Relaxed crystal structures

BaMoO4 (I41/a), relaxed in r2SCAN+U:
{"group": "I4_1/a", "origin": 2, "cell": {"a": 5.62, "c": 12.744}, "sites": [["Ba", "4b", 0, 0.25, 0.625], ["Mo", "4a", 0, 0.25, 0.125], ["O", "16f", 0.2318, 0.1282, 0.0475]]}

CsAlMo2O8 (P-3m1), relaxed in r2SCAN+U:
{"group": "P-3m1", "cell": {"a": 5.58, "c": 8.071}, "sites": [["Al", "1a", 0, 0, 0], ["Cs", "1b", 0, 0, 0.5], ["Mo", "2d", "1/3", "2/3", 0.2043], ["O", "2d", "1/3", "2/3", 0.418], ["O", "6i", 0.1584, 0.8416, 0.137]]}

MgMoO4 (F-43m), relaxed in r2SCAN+U:
{"group": "F-43m", "cell": {"a": 8.54}, "sites": [["Mg", "4a", 0, 0, 0], ["Mo", "4c", 0.25, 0.25, 0.25], ["O", "16e", 0.131, 0.131, 0.131]]}

Al2Mo3O12 (R-3c), relaxed in r2SCAN+U:
{"group": "R-3c", "cell": {"a": 9.024, "c": 23.25}, "sites": [["Al", "12c", 0, 0, 0.142], ["Mo", "18e", 0.2811, 0, 0.25], ["O", "36f", 0.1475, 0.96, 0.1899], ["O", "36f", 0.1844, 0.1517, 0.0961]]}

BaMg2Mo3O12 (R-3c), relaxed in r2SCAN+U:
{"group": "R-3c", "cell": {"a": 9.436, "c": 24.229}, "sites": [["Ba", "6b", 0, 0, 0], ["Mg", "12c", 0, 0, 0.1439], ["Mo", "18e", 0.2841, 0, 0.25], ["O", "36f", 0.1689, 0.9766, 0.1905], ["O", "36f", 0.1841, 0.1577, 0.0885]]}

MgMoO4 (P3121), relaxed in r2SCAN+U:
{"group": "P3_121", "cell": {"a": 5.725, "c": 12.563}, "sites": [["Mg", "3a", 0.47, 0, "1/3"], ["Mo", "3b", 0.4682, 0, "5/6"], ["O", "6c", 0.4275, 0.2805, 0.4012], ["O", "6c", 0.4182, 0.2513, 0.8919]]}

CsScMo2O8 (P-3m1), relaxed in r2SCAN+U:
{"group": "P-3m1", "cell": {"a": 5.839, "c": 8.078}, "sites": [["Sc", "1a", 0, 0, 0], ["Cs", "1b", 0, 0, 0.5], ["Mo", "2d", "1/3", "2/3", 0.2225], ["O", "2d", "1/3", "2/3", 0.4358], ["O", "6i", 0.1662, 0.8338, 0.1536]]}

BaMg2Mo3O12 (P213), relaxed in r2SCAN+U:
{"group": "P2_13", "cell": {"a": 10.668}, "sites": [["Ba", "4a", 0.2947, 0.2947, 0.2947], ["Mg", "4a", 0.5894, 0.5894, 0.5894], ["Mg", "4a", 0.8624, 0.8624, 0.8624], ["Mo", "12b", 0.6293, 0.456, 0.2775], ["O", "12b", 0.6446, 0.4933, 0.435], ["O", "12b", 0.7764, 0.4762, 0.2077], ["O", "12b", 0.5633, 0.3014, 0.2697], ["O", "12b", 0.5313, 0.5683, 0.2032]]}

BaMg2Mo3O12 (P63/m), relaxed in r2SCAN+U:
{"group": "P6_3/m", "cell": {"a": 9.507, "c": 8.027}, "sites": [["Ba", "2b", 0, 0, 0], ["Mg", "4f", "1/3", "2/3", 0.0682], ["Mo", "6h", 0.3891, 0.3473, 0.25], ["O", "6h", 0.3762, 0.5286, 0.25], ["O", "6h", 0.1874, 0.1813, 0.25], ["O", "12i", 0.4848, 0.3311, 0.0704]]}

SrMg2Mo3O12 (R-3c), relaxed in r2SCAN+U:
{"group": "R-3c", "cell": {"a": 9.478, "c": 23.303}, "sites": [["Sr", "6b", 0, 0, 0], ["Mg", "12c", 0, 0, 0.1409], ["Mo", "18e", 0.2864, 0, 0.25], ["O", "36f", 0.1786, 0.9941, 0.1884], ["O", "36f", 0.1819, 0.1573, 0.0824]]}
